Relaxed surfaces of Sc2MnFeO6 (P31m)

Miller indices refer to the conventional cell with roughly a = 5.8 Å, c = 11.4 Å. A slab's termination, or an adsorbate's site, needn't be the most stable one. Unless it was free, the lattice is the bulk crystal's, which may come from another functional.

A (11-20) slab (12 Fe, 12 Mn, 72 O and 24 Sc atoms, net moment 0.3 μB), relaxed in r2SCAN with the first 44 atoms held:
120
Lattice="10.0389 0 0 0 11.357 0 0 0 25.8206" pbc="T T F"
O 5.019 9.471 10.703
O 3.348 0.263 11.49
O 6.691 0.263 11.49
Sc 3.347 2.556 11.484
Sc 6.692 2.556 11.484
Sc 0 3.08 11.485
O 0 5.341 11.483
O 3.347 5.894 11.482
O 6.691 5.894 11.482
Sc 3.346 8.322 11.481
Sc 6.693 8.322 11.481
Sc 0 8.801 11.48
O 0 10.983 11.487
O 5.019 3.725 12.275
O 1.536 7.591 12.361
O 8.503 7.591 12.361
O 1.821 3.725 12.532
O 8.218 3.725 12.532
Fe 1.679 5.642 12.486
Fe 5.019 5.638 12.475
Fe 8.36 5.642 12.486
O 5.019 7.591 12.6
O 0 1.853 13.221
O 3.186 9.475 13.31
O 6.853 9.475 13.31
Mn 0 11.333 13.387
Mn 3.349 11.341 13.397
Mn 6.689 11.341 13.397
O 3.507 1.858 13.504
O 6.531 1.858 13.504
O 0 9.471 13.589
O 1.672 0.264 14.375
O 8.367 0.264 14.375
Sc 1.672 2.556 14.369
Sc 8.367 2.556 14.369
Sc 5.019 3.08 14.37
O 5.019 5.342 14.368
O 1.672 5.895 14.368
O 8.367 5.895 14.368
Sc 1.673 8.322 14.366
Sc 8.366 8.322 14.366
Sc 5.019 8.801 14.365
O 5.019 10.983 14.372
O 0 3.725 15.16
O 0 1.77 7.544
O 3.2 9.498 7.698
O 6.839 9.498 7.698
O 3.469 1.847 7.76
O 6.57 1.847 7.76
Mn 0 11.271 7.822
Mn 3.341 11.337 7.849
Mn 6.698 11.337 7.849
O 0 9.422 7.855
O 1.669 0.21 8.608
O 8.37 0.21 8.608
O 5.019 5.139 8.63
O 1.67 6.113 8.589
O 8.369 6.113 8.589
O 5.019 11.042 8.604
Sc 1.649 2.47 8.67
Sc 8.39 2.47 8.67
Sc 5.019 3.035 8.659
Sc 1.697 8.291 8.679
Sc 8.342 8.291 8.679
Sc 5.019 8.862 8.692
O 0 3.706 9.374
Fe 3.335 5.629 9.503
Fe 6.704 5.629 9.503
Fe 0 5.68 9.478
O 3.563 7.608 9.506
O 6.476 7.608 9.506
O 3.107 3.676 9.667
O 6.932 3.676 9.667
O 0 7.663 9.797
O 5.019 1.852 10.371
O 1.858 9.466 10.462
O 8.18 9.466 10.462
O 1.491 1.805 10.629
O 8.548 1.805 10.629
Mn 1.674 11.305 10.577
Mn 5.019 11.342 10.564
Mn 8.365 11.305 10.577
O 3.496 7.591 15.23
O 6.542 7.591 15.23
Fe 3.339 5.627 15.302
Fe 6.7 5.627 15.302
Fe 0 5.653 15.286
O 3.183 3.695 15.41
O 6.856 3.695 15.41
O 0 7.632 15.476
O 5.019 1.896 16.109
O 1.905 9.45 16.278
O 8.134 9.45 16.278
Mn 5.019 0.032 16.411
O 1.454 1.861 16.446
O 8.585 1.861 16.446
Mn 1.681 11.325 16.446
Mn 8.358 11.325 16.446
O 5.019 9.478 16.566
O 0 5.41 17.141
O 3.332 5.874 17.148
O 6.707 5.874 17.148
Sc 3.31 2.627 17.207
Sc 6.729 2.627 17.207
Sc 0 3.201 17.184
Sc 3.381 8.172 17.206
Sc 6.657 8.172 17.206
Sc 0 8.718 17.219
O 0 10.869 17.225
O 3.362 0.39 17.263
O 6.677 0.39 17.263
O 5.019 3.691 18.063
Fe 5.019 5.551 18.076
Fe 1.674 5.683 18.096
Fe 8.365 5.683 18.096
O 1.788 3.82 18.218
O 8.251 3.82 18.218
O 1.571 7.557 18.166
O 8.468 7.557 18.166
O 5.019 7.441 18.31

A (10-10) slab (12 Fe, 12 Mn, 72 O and 24 Sc atoms), relaxed in r2SCAN:
120
Lattice="5.7706 0 0 -0.0022 11.357 0 0 0 33.6259" pbc="T T F"
O 1.247 7.54 7.495
O 2.678 10.966 7.451
O 4.411 1.856 7.56
O 0.928 3.819 7.724
O 3.057 5.333 7.673
Fe 1.223 5.68 7.733
Mn 4.462 0.001 7.805
Sc 2.8 8.848 7.791
O 4.772 9.513 7.78
Sc 2.929 3.159 7.874
Mn 1.916 0.022 9.205
O 5.751 0.37 9.191
Sc 5.761 2.565 9.185
Sc 5.73 8.302 9.181
O 2.077 1.902 9.276
Fe 3.924 5.729 9.288
O 0.032 6.04 9.289
O 3.662 7.645 9.293
O 1.701 9.516 9.334
O 4.046 3.77 9.436
O 0.899 3.768 10.817
O 4.888 9.498 10.779
Mn 4.802 0.016 10.933
O 2.862 11.13 10.914
Sc 2.878 3.015 11.036
O 2.89 5.5 10.979
Fe 1.011 5.732 10.972
Sc 2.882 8.786 11.003
O 4.734 1.865 11.12
O 1.047 7.648 11.117
O 1.829 1.883 12.496
O 3.938 7.644 12.497
Mn 1.927 0.022 12.631
Sc 0.001 3.04 12.61
O 5.768 5.464 12.634
Fe 3.889 5.721 12.625
Sc 0.006 8.801 12.607
O 0.006 11.091 12.597
O 3.767 3.763 12.783
O 2.034 9.514 12.799
Mn 4.807 0.025 14.291
O 2.897 0.371 14.301
O 5 1.886 14.301
Sc 2.89 2.556 14.325
O 1.125 3.77 14.303
Fe 0.996 5.723 14.3
O 2.891 6.019 14.31
O 0.803 7.639 14.301
Sc 2.897 8.281 14.316
O 4.636 9.51 14.299
O 3.773 3.768 15.846
O 2.031 9.505 15.823
Mn 1.928 0.019 15.979
Sc 0.008 3.041 15.967
O 0.005 5.468 15.973
Fe 3.895 5.719 15.985
Sc 0.01 8.804 15.966
O 0.014 11.1 15.967
O 1.839 1.883 16.14
O 3.944 7.637 16.125
O 4.725 1.883 17.486
O 1.059 7.637 17.501
Mn 4.813 0.018 17.646
Fe 1.01 5.719 17.64
Sc 2.893 3.041 17.658
O 2.891 5.468 17.652
Sc 2.896 8.804 17.66
O 2.899 11.1 17.66
O 0.887 3.768 17.78
O 4.916 9.505 17.803
Mn 1.921 0.025 19.334
O 0.012 0.371 19.326
O 2.115 1.886 19.324
Sc 0.005 2.556 19.301
O 4.01 3.77 19.323
Fe 3.881 5.723 19.325
O 0.005 6.019 19.316
O 3.688 7.639 19.325
Sc 0.012 8.281 19.309
O 1.75 9.509 19.327
O 0.881 3.763 20.843
O 4.918 9.514 20.827
Mn 4.812 0.022 20.995
Sc 2.887 3.04 21.015
O 2.882 5.464 20.991
Fe 1.003 5.721 21
Sc 2.89 8.801 21.018
O 2.891 11.091 21.03
O 4.713 1.884 21.13
O 1.052 7.644 21.129
O 1.848 1.865 22.506
O 3.932 7.649 22.51
Sc 5.763 3.015 22.589
O 0.004 5.5 22.647
Sc 5.766 8.786 22.623
Mn 1.916 0.016 22.692
Fe 3.896 5.732 22.653
O 5.747 11.13 22.712
O 3.784 3.768 22.808
O 2.002 9.498 22.847
O 1.16 3.77 24.189
O 4.961 1.902 24.349
Fe 1.038 5.729 24.337
O 2.916 6.04 24.337
O 0.776 7.644 24.332
O 4.586 9.516 24.292
Mn 4.801 0.022 24.42
O 2.865 0.369 24.436
Sc 2.875 2.565 24.44
Sc 2.844 8.302 24.444
Mn 1.576 0 25.821
Sc 0.043 3.158 25.752
Sc 5.685 8.848 25.835
O 1.886 9.512 25.846
O 3.812 3.818 25.901
Fe 4.108 5.68 25.892
O 0.171 5.333 25.953
O 1.525 1.856 26.066
O 4.132 7.539 26.131
O 5.563 10.965 26.175

A (0001) slab (6 Fe, 6 Mn, 36 O and 12 Sc atoms, net moment 0.1 μB), relaxed in r2SCAN with the first 24 atoms held:
60
Lattice="5.7706 0 0 0 10.0389 0 0 0 24.5602" pbc="T T F"
O 0.003 0 10.842
O 2.888 5.019 10.842
Mn 1.904 0 11.192
Mn 4.799 1.67 11.2
Mn 1.914 3.349 11.2
Mn 4.789 5.019 11.192
Mn 1.914 6.689 11.2
Mn 4.799 8.369 11.2
O 2.892 1.672 11.48
O 0.007 3.348 11.48
O 0.007 6.691 11.48
O 2.892 8.367 11.48
O 1.738 0 13.069
O 4.906 1.512 13.073
O 2.021 3.507 13.073
O 4.623 5.019 13.069
O 2.021 6.531 13.073
O 4.906 8.527 13.073
Sc 2.886 1.672 13.772
Sc 0.001 3.347 13.772
Sc 0.001 6.692 13.772
Sc 2.886 8.367 13.772
Sc 0.002 0 14.296
Sc 2.888 5.019 14.296
O 3.901 0 7.519
O 0.92 1.619 7.518
O 3.806 3.401 7.518
O 1.016 5.019 7.519
O 3.806 6.638 7.518
O 0.92 8.42 7.518
Sc 2.88 1.674 8.138
Sc 5.765 3.345 8.138
Sc 5.765 6.694 8.138
Sc 2.88 8.365 8.138
Sc 5.766 0 8.335
Sc 2.88 5.019 8.335
O 2.114 0 9.439
O 4.687 1.854 9.445
O 1.801 3.166 9.445
O 4.999 5.019 9.439
O 1.801 6.873 9.445
O 4.687 8.185 9.445
O 3.718 0 15.001
O 1.023 1.781 15.005
O 3.915 3.237 15.003
O 0.835 5.019 15
O 3.915 6.802 15.003
O 1.023 8.258 15.005
Fe 3.84 0 16.882
Fe 1.043 1.732 16.888
Fe 3.906 3.294 16.876
Fe 0.906 5.019 16.869
Fe 3.906 6.745 16.876
Fe 1.043 8.307 16.888
O 2.909 5.019 17.018
O 0.022 0 17.06
O 5.768 3.324 17.349
O 5.768 6.715 17.349
O 2.896 1.689 17.352
O 2.896 8.35 17.352
